Relaxed structures: amorphous W55Ir40Pt5

A learned potential made each cell by melting and quenching, and DFT then relaxed it at 0 K.

A cell of the glass, with its volume free (40 Ir, 5 Pt and 55 W atoms), relaxed in r2SCAN:
100
Lattice="11.6347 0 0 0 11.6347 0 0 0 11.6347" pbc="T T T"
W 10.815 0.241 0.044
W 5.185 4.474 0.147
Pt 7.529 6.119 0.074
Ir 0.343 5.488 0.192
Ir 9.337 2.295 0.497
W 2.437 3.89 0.477
W 3.526 11.411 0.568
W 3.032 6.507 0.733
Pt 1.492 1.344 1.137
W 7.02 8.745 1.072
W 8.219 11.632 1.18
W 0.826 7.848 1.367
Pt 4.216 2.088 1.483
Ir 6.874 2.305 1.511
W 9.991 8.881 1.469
W 1.079 10.447 1.697
W 8.449 4.556 1.811
W 4.019 9.024 1.803
Ir 5.753 11.065 1.756
Ir 11.103 3.695 1.949
Ir 5.955 6.542 2.288
Ir 4.218 4.578 2.499
Ir 1.588 5.399 2.619
Ir 10.308 11.17 2.639
W 10.753 6.186 2.773
Ir 8.483 7.303 2.821
W 9.206 2.382 3.162
W 2.109 2.923 3.154
W 3.045 0.178 3.35
Ir 7.888 9.897 3.322
W 3.563 6.977 3.428
Ir 0.007 1.638 3.6
W 6.669 3.79 3.6
Ir 2.182 9.117 3.738
Ir 6.698 0.841 3.81
W 10.832 8.877 4.074
Ir 4.379 2.494 4.207
W 5.045 10.012 4.164
Ir 8.944 5.064 4.41
W 6.382 7.852 4.476
W 11.418 4.092 4.581
W 9.005 0.278 4.709
Ir 1.078 6.819 4.7
Ir 0.499 11.066 4.697
Pt 5.182 5.49 4.85
W 2.643 4.721 5.258
Ir 8.009 2.674 5.515
Ir 8.799 8.077 5.466
W 2.068 1.883 5.645
W 4.991 0.562 5.727
W 2.839 10.573 5.815
Ir 7.199 10.341 5.894
W 3.719 7.892 6.033
W 10.671 6.453 6.097
W 10.88 1.813 6.231
Ir 0.764 8.867 6.272
Ir 10.058 10.337 6.414
W 5.468 3.136 6.527
Ir 7.237 5.185 6.551
Ir 9.725 4.164 6.841
Ir 0.706 4.21 7.007
Pt 6.446 7.83 7.182
W 0.719 11.401 7.336
W 8.535 0.766 7.416
W 4.718 5.589 7.443
W 5.013 10.065 7.427
W 1.772 6.693 7.464
Ir 3.064 3.437 7.744
W 3.282 0.866 7.839
Ir 8.926 7.175 8.001
W 7.591 3.14 8.175
Ir 6.077 0.793 8.346
W 8.029 9.918 8.295
W 10.999 8.545 8.358
W 2.284 9.446 8.438
W 0.78 2.085 8.522
W 10.843 5.593 8.83
Ir 9.95 2.515 9.04
W 4.311 7.93 8.963
W 6.735 5.649 9.148
Ir 10.433 11.241 9.052
Ir 5.207 3.287 9.234
W 1.484 4.49 9.584
Ir 4.092 11.041 9.728
Ir 3.773 5.508 9.92
Ir 7.351 8.046 9.943
W 8.185 0.722 10.11
W 1.27 7.195 10.061
W 1.449 0.017 10.203
W 3.094 2.141 10.327
W 6.271 10.262 10.603
W 0.025 9.454 10.746
Ir 7.405 3.485 10.774
Ir 9.716 4.645 10.811
W 10.038 7.264 10.915
W 5.726 1.368 10.971
Ir 0.11 2.766 11.037
Ir 8.942 9.945 10.979
W 2.709 9.159 11.149
Ir 5.105 7.608 11.401

A cell of the glass, with its volume free (40 Ir, 5 Pt and 55 W atoms), relaxed in r2SCAN:
100
Lattice="11.64 0 0 0 11.64 0 0 0 11.64" pbc="T T T"
Ir 11.003 4.851 0.094
W 0.798 0.348 0.208
W 5.625 9.128 0.531
W 1.979 5.543 0.904
Ir 11.284 9.862 0.901
Ir 7.213 3.927 0.967
W 8.465 8.078 1.119
W 3.382 1.376 1.233
W 6.348 6.48 1.207
W 9.525 0.174 1.344
Ir 4.514 3.716 1.406
Pt 11.094 7.186 1.509
W 6.245 1.588 1.771
W 3.398 8.428 1.829
Ir 2.144 10.609 1.817
W 8.984 5.456 1.871
Ir 0.707 2.15 1.961
W 9.471 2.764 2.085
Ir 7.447 10.419 2.288
Ir 4.703 11.032 2.404
Ir 4.055 5.983 2.621
W 11.444 4.604 2.657
W 5.886 8.354 3.102
W 9.77 9.187 3.084
W 0.003 11.419 3.125
W 2.441 3.694 3.195
W 1.534 6.311 3.382
Ir 0.879 8.862 3.431
W 6.332 4.969 3.519
Ir 2.583 0.925 3.651
Ir 7.484 2.64 3.839
Ir 8.056 7.031 3.761
W 9.182 0.297 3.988
W 6.443 0.174 4.237
Pt 11.135 2.475 4.296
W 4.803 2.664 4.255
Ir 10.706 7.028 4.252
Ir 3.374 7.808 4.384
W 9.313 4.712 4.54
W 2.457 10.271 4.871
W 7.839 9.357 5.145
Ir 4.934 9.729 5.064
W 3.777 5.14 5.23
Ir 5.793 6.939 5.265
W 0.495 4.778 5.428
Ir 0.417 0.296 5.531
W 10.566 9.532 5.513
W 2.126 2.607 5.694
Ir 4.21 0.574 5.86
W 1.111 7.554 5.89
Ir 9.077 2.445 5.969
W 6.961 4.372 6.065
W 9.04 7.111 6.313
W 6.707 1.676 6.543
Ir 8.651 11.486 6.509
Pt 3.675 7.306 6.937
Ir 11.545 2.436 7.033
W 4.413 3.128 6.979
W 6.229 10.639 6.995
Ir 1.244 9.83 7.061
W 9.733 4.5 7.247
W 2.151 0.524 7.544
W 6.692 7.824 7.485
W 2.349 5.06 7.644
Ir 0.006 6.067 7.673
Ir 3.75 10.115 7.839
W 10.821 11.35 7.802
Ir 5.244 5.404 7.905
Ir 10.872 8.496 7.993
W 8.533 9.503 8.359
Ir 7.829 5.621 8.46
W 4.885 0.843 8.584
W 9.31 2.058 8.727
Ir 2.57 2.744 8.825
Ir 6.666 3.151 8.768
Ir 1.988 8.031 8.851
Ir 7.448 0.384 9.068
Ir 11.456 3.86 9.275
W 4.612 7.6 9.311
W 0.443 1.353 9.415
Ir 5.889 9.782 9.426
W 10.004 6.298 9.69
W 0.653 10.046 9.794
Ir 3.532 4.843 10.076
Ir 1.104 6.001 10.106
W 2.878 0.387 10.325
Pt 7.313 7.649 10.274
W 8.728 3.97 10.446
W 9.977 11.451 10.363
W 6.068 5.189 10.478
W 4.732 2.653 10.597
Pt 9.964 8.67 10.601
Ir 3.367 9.527 10.726
W 7.786 10.27 11.221
W 1.686 3.21 11.296
W 5.422 0.034 11.377
Ir 7.889 1.545 11.449
Ir 10.591 2.28 11.375
W 1.367 8.106 11.522
Ir 4.141 6.826 11.614

A cell of the glass, with its volume free (40 Ir, 5 Pt and 55 W atoms), relaxed in r2SCAN:
100
Lattice="11.6233 0 0 0 11.6233 0 0 0 11.6233" pbc="T T T"
Ir 5.18 1.555 0.029
Ir 3.91 6.789 0.108
W 0.413 0.875 0.199
Ir 6.923 3.613 0.249
W 10.908 9.378 0.297
W 6.594 7.989 0.511
W 1.841 8.236 0.557
W 8.596 5.428 0.94
Ir 9.428 0.216 1.147
Ir 11.453 6.603 1.133
W 0.184 3.767 1.173
Ir 4.394 9.267 1.238
Ir 9.03 8.117 1.574
W 5.622 5.645 1.702
W 2.657 4.702 1.8
Pt 1.59 10.649 1.797
W 4.271 0.176 2.137
Ir 7.126 10.258 2.063
Ir 2.111 2.034 2.159
W 4.723 3.077 2.154
W 6.855 1.16 2.297
Pt 9.419 2.464 2.636
Ir 3.243 7.292 2.592
W 11.457 0.903 2.836
Ir 10.684 9.87 2.838
Pt 7.201 3.85 2.921
Ir 10.365 4.958 2.987
W 5.701 7.989 3.181
W 7.869 6.412 3.29
W 1.183 8.589 3.586
W 10.502 7.37 3.676
Ir 3.566 9.738 3.745
W 1.381 5.794 3.943
W 9.087 11.615 3.856
Ir 0.431 3.125 4.022
W 2.34 0.379 4.077
Ir 4.226 5.353 4.051
W 8.205 9.024 4.156
Ir 5.049 1.409 4.38
W 2.96 3.152 4.572
Ir 7.685 2.007 4.886
Ir 8.486 4.611 5.037
W 6.868 11.11 5.235
W 11.525 0.172 5.323
W 5.763 3.78 5.309
W 3.321 7.504 5.422
Ir 5.56 8.954 5.495
W 10.103 2.49 5.633
Pt 6.356 6.346 5.598
W 10.948 5.082 5.708
Ir 8.978 7.007 5.823
Ir 1.755 9.774 5.82
W 10.311 9.411 5.871
W 4.185 11.163 5.913
W 0.414 7.409 6.029
Ir 9.05 0.192 6.602
Ir 3.094 5.265 6.643
Pt 2.049 0.757 6.743
W 1.187 3.308 6.65
Ir 4.131 2.515 6.88
Ir 7.9 9.204 6.886
W 6.425 1.316 7.183
Ir 7.678 3.708 7.253
W 5.023 7.73 7.693
Ir 11.209 1.389 7.8
W 5.43 4.925 7.839
Ir 5.616 10.433 7.933
W 0.234 10.484 7.864
Ir 10.325 3.983 8.009
Ir 7.554 6.549 8.041
W 10.296 6.733 8.061
W 2.037 7.838 8.052
Ir 2.986 10.227 8.223
W 0.99 5.382 8.412
W 8.775 1.91 8.702
Ir 9.821 9.215 8.876
Ir 7.91 11.09 8.9
W 2.962 3.452 8.963
W 4.349 0.799 9.179
Ir 3.587 6.103 9.234
Ir 1.674 0.716 9.41
W 6.01 2.919 9.421
W 6.949 8.629 9.441
W 8.298 4.485 9.695
W 0.388 2.953 9.793
W 10.401 0.016 10.075
W 4.191 8.845 10.114
Ir 0.191 7.46 10.151
W 1.267 9.837 10.238
W 6.193 6.008 10.341
Ir 10.654 5.061 10.625
W 9.051 7.229 10.577
W 7.655 1.164 10.939
W 1.722 5.347 11.003
Ir 5.901 10.627 11.04
Ir 4.375 4.224 11.214
W 8.459 9.986 11.279
Ir 3.271 11.257 11.311
W 2.645 2.352 11.357
W 9.763 2.62 11.562

A cell of the glass, with its volume free (40 Ir, 5 Pt and 55 W atoms), relaxed in r2SCAN:
100
Lattice="11.6315 0 0 0 11.6315 0 0 0 11.6315" pbc="T T T"
W 11.121 10.08 -0.001
W 3.627 3.955 0.111
W 8.537 5.182 0.342
W 2.554 1.518 0.537
W 1.594 5.798 0.512
Ir 10.119 3.217 0.873
W 1.697 10.719 1.171
W 5.957 10.06 1.336
W 5.372 1.693 1.63
W 0.945 3.437 1.618
Ir 0.802 8.055 1.578
Ir 3.463 8.851 1.62
Ir 3.957 6.061 1.724
Ir 8.185 11.269 1.699
Pt 10.903 5.732 1.941
Ir 10.866 0.349 1.972
W 6.375 4.879 1.98
W 8.368 7.157 2.003
Ir 9.939 9.258 2.136
W 8.195 2.199 2.228
Ir 5.94 7.592 2.375
Ir 3.899 11.399 2.384
Ir 3.6 3.362 2.635
W 1.575 1.175 3.036
W 1.792 5.691 3.137
W 8.777 4.807 3.326
Ir 0.471 10.02 3.422
Ir 10.695 2.629 3.543
W 7.746 9.386 3.573
Ir 6.282 0.16 3.778
Ir 6.153 2.975 3.78
W 2.346 8.204 3.818
W 11.259 7.544 3.955
W 4.841 9.5 3.958
W 8.976 0.519 4.157
Ir 4.396 6.491 4.354
W 4.007 1.545 4.519
Pt 1.538 3.403 4.558
W 11.537 0.295 4.916
W 11.051 5.101 4.875
W 6.718 5.366 4.945
Ir 8.869 7.02 4.869
W 2.563 10.862 4.857
Ir 8.486 3.011 5.205
Ir 10.025 9.644 5.244
Ir 4.128 4.066 5.269
Ir 6.404 7.923 5.264
W 1.909 6.165 5.714
W 0.94 9.047 6.021
W 7.668 10.419 5.999
W 4.932 11.228 6.106
W 11.042 2.812 6.162
W 3.78 8.397 6.208
W 6.954 1.315 6.273
Ir 1.847 1.415 6.493
Pt 9.672 0.47 6.834
W 9.193 4.989 6.833
W 10.727 7.363 6.751
Ir 4.48 1.992 7.103
W 6.323 3.979 7.055
Ir 4.158 5.865 7.207
W 2.344 3.858 7.255
W 7.666 7.043 7.38
Ir 6.022 9.253 7.514
W 0.291 11.113 7.511
Pt 2.779 10.626 7.551
Ir 0.147 4.964 7.671
Ir 8.875 2.698 7.957
W 1.881 7.524 8.043
Ir 8.905 9.118 8.085
W 11.426 1.978 8.645
W 7.772 11.459 8.714
Ir 5.063 11.519 8.819
W 6.577 2.266 9.02
W 2.563 1.465 9.073
Pt 4.255 3.801 9.077
Ir 9.801 6.518 9.074
Ir 5.759 6.987 9.057
Ir 11.46 8.751 9.136
W 3.901 8.943 9.144
Ir 7.67 4.846 9.304
Ir 10.288 11.255 9.494
W 10.217 4.049 9.874
W 3.38 6.145 9.867
Ir 0.601 6.23 9.92
Ir 1.472 10.949 10.016
W 6.414 9.413 10.067
W 1.515 3.683 10.192
Ir 9.081 1.707 10.541
Ir 4.674 1.751 10.704
Ir 7.869 7.338 10.741
W 2.025 8.457 10.868
Ir 5.706 5.3 11.019
W 6.783 0.394 11.138
W 0.109 1.4 11.22
W 8.676 9.84 11.173
W 4.093 10.768 11.214
W 10.457 7.477 11.503
W 5.002 7.786 11.533
Ir 6.952 3.053 11.593

A cell of the glass, with its volume free (40 Ir, 5 Pt and 55 W atoms), relaxed in r2SCAN:
100
Lattice="11.6244 0 0 0 11.6244 0 0 0 11.6244" pbc="T T T"
Ir 4.195 1.733 0.094
W 4.401 4.567 0.166
W 2.998 7.561 0.215
W 10.108 8.104 0.242
W 7.519 9.996 0.164
Ir 1.858 5.2 0.318
Ir 1.175 9.492 0.342
W 7.473 5.26 0.545
W 0.091 3.142 0.924
Ir 5.493 6.954 0.86
W 10.228 5.525 1.044
W 5.035 9.647 1.121
W 6.307 0.665 1.549
W 10.271 1.025 1.529
W 2.841 0.015 1.649
W 8.138 2.736 1.793
W 2.695 3.077 1.757
Ir 0.734 7.231 1.799
W 7.729 7.733 2.033
Ir 9.38 9.991 2.047
Ir 5.383 3.064 2.328
W 3.498 5.938 2.4
W 0.258 10.533 2.478
W 2.748 8.825 2.581
W 0.481 4.908 2.938
W 6.299 5.439 2.99
W 10.2 7.769 3.144
W 1.057 1.769 3.188
Ir 8.908 5.418 3.209
W 7.079 10.186 3.161
Ir 10.28 3.011 3.448
Ir 5.274 8.004 3.362
Ir 4.468 10.807 3.424
Ir 8.584 0.661 3.461
W 3.627 1.736 4.059
Ir 6.098 1.093 4.324
W 7.737 3.133 4.346
Ir 2.607 4.144 4.292
Ir 2.087 6.999 4.289
Ir 2.022 11.073 4.356
Ir 9.72 9.944 4.625
W 10.895 0.647 4.697
Ir 7.723 8.099 4.757
Ir 5.216 3.686 4.99
W 0.529 9.073 5.007
W 4.351 6.143 5.1
Ir 11.569 6.248 5.293
W 3.614 8.969 5.378
W 0.378 3.524 5.463
Ir 6.052 10.134 5.508
Pt 7.004 5.71 5.62
Ir 9.659 4.455 5.691
W 8.183 0.808 6.056
W 4.137 0.199 6.157
W 1.446 1.128 6.232
W 9.874 7.743 6.235
Ir 2.088 5.463 6.687
W 3.187 3.06 6.789
W 8.299 9.792 6.823
W 7.663 3.524 6.899
W 5.963 7.942 6.899
W 10.886 10.591 7.031
Ir 5.602 2.154 7.13
W 10.382 1.676 7.208
W 2.06 10.267 7.188
W 5.046 5.008 7.43
W 0.788 7.983 7.527
W 3.537 7.381 7.665
Ir 6.529 11.491 7.844
W 11.106 5.835 7.936
Ir 0.804 3.363 8.003
W 8.083 6.752 7.951
Ir 4.458 9.895 8.119
Pt 9.625 3.782 8.531
Ir 1.115 0.722 8.747
Ir 3.796 0.98 8.778
W 9.792 8.498 9.001
Ir 7.098 9.202 8.98
Pt 9.061 11.309 8.955
W 7.572 1.955 9.085
W 2.586 5.103 9.337
W 4.79 3.268 9.408
Pt 7.172 4.68 9.363
W 0.291 10.124 9.504
Ir 2.425 8.683 9.572
Ir 5.019 6.199 9.829
W 10.635 1.659 9.944
Ir 9.532 6.009 10.175
Ir 0.014 4.453 10.279
W 5.781 11.501 10.338
W 2.115 2.734 10.401
W 0.427 7.11 10.392
W 5.019 8.669 10.374
Ir 3.26 10.906 10.795
Ir 7.589 7.565 10.902
Ir 9.283 3.461 11.216
Ir 6.531 2.814 11.339
Ir 10.221 10.652 11.313
Ir 8.281 0.82 11.377
Pt 0.845 0.537 11.576

A cell of the glass, with its volume free (40 Ir, 5 Pt and 55 W atoms), relaxed in r2SCAN:
100
Lattice="11.6328 0 0 0 11.6328 0 0 0 11.6328" pbc="T T T"
W 4.945 0.528 0.046
W 10.939 5.071 0.087
Ir 1.446 6.388 0.17
W 4.04 7.279 0.325
W 3.415 3.174 0.502
Ir 10.066 1.123 0.788
W 8.48 8.831 0.819
W 5.761 9.545 0.796
W 7.45 0.012 1.024
W 3.214 10.251 1.228
W 7.73 4.525 1.374
Ir 6.575 7.062 1.391
Ir 0.614 11.259 1.616
Ir 5.003 4.717 1.74
Ir 1.28 3.868 1.778
Ir 9.308 6.52 1.907
W 5.463 2.102 2.093
W 10.227 3.595 2.139
Ir 1.887 8.18 2.144
Ir 10.972 8.958 2.136
Ir 8.123 2.174 2.245
W 2.793 1.194 2.349
W 2.803 5.885 2.39
W 9.539 11.085 2.643
W 0.023 6.178 2.814
W 4.596 8.278 2.94
W 4.958 11.079 2.937
Ir 7.248 9.585 3.044
W 0.236 1.647 3.153
W 2.988 3.382 3.82
Pt 6.518 3.954 3.806
Pt 2.342 10.22 3.764
Ir 7.118 0.493 3.887
W 6.934 6.719 3.857
W 9.334 8.277 4.014
W 9.04 4.997 4.149
Ir 4.465 5.768 4.267
W 9.396 1.842 4.534
W 0.008 3.902 4.461
Ir 0.526 8.334 4.5
W 4.847 1.641 4.638
W 11.361 10.948 4.611
Pt 1.821 5.715 4.946
Pt 2.207 0.877 5.116
W 3.178 8.001 5.181
Ir 5.941 9.043 5.233
W 8.769 10.669 5.269
Ir 10.8 6.304 5.476
Ir 7.039 2.408 5.926
W 4.018 10.624 5.866
Ir 4.745 3.89 6.074
Ir 11.483 1.707 6.173
Ir 7.27 5.022 6.179
Ir 2.102 3.334 6.327
W 8.099 7.753 6.32
Ir 6.427 11.498 6.395
Ir 9.739 3.744 6.48
W 5.325 6.825 6.521
W 10.455 8.935 6.597
W 1.301 10.05 6.55
W 3.864 1.597 7.147
Ir 1.001 7.408 7.204
Ir 8.983 1.348 7.292
W 3.087 5.716 7.349
W 0.366 4.667 7.414
W 9.453 5.979 7.703
Ir 3.455 8.731 7.663
W 11.088 11.454 7.884
W 6.221 9.08 8.04
W 8.549 10.461 7.973
W 5.446 4.099 8.506
W 7.077 6.277 8.541
Ir 4.619 11.187 8.475
W 6.528 1.377 8.567
W 8.102 3.65 8.712
W 1.686 1.714 8.766
Ir 10.834 2.48 8.809
Ir 2.059 10.762 8.956
Ir 11.586 9.014 9.107
W 4.677 6.872 9.227
W 8.937 8.223 9.214
Ir 11.194 6.432 9.391
W 2.121 7.356 9.559
Ir 4.158 2.134 9.693
Ir 1.034 4.323 9.849
W 8.713 1.052 10.014
Ir 3.467 4.766 10.09
Ir 6.746 10.745 10.167
W 4.082 9.455 10.3
Pt 11.622 0.02 10.458
Ir 6.633 8.064 10.483
Ir 9.44 10.308 10.632
W 8.577 6.257 10.942
W 6.056 5.273 11.035
Ir 6.579 2.567 11.089
Ir 9.202 3.341 11.093
Ir 2.408 0.733 11.265
W 1.444 9.36 11.282
W 0.43 2.435 11.416
W 10.72 7.901 11.486
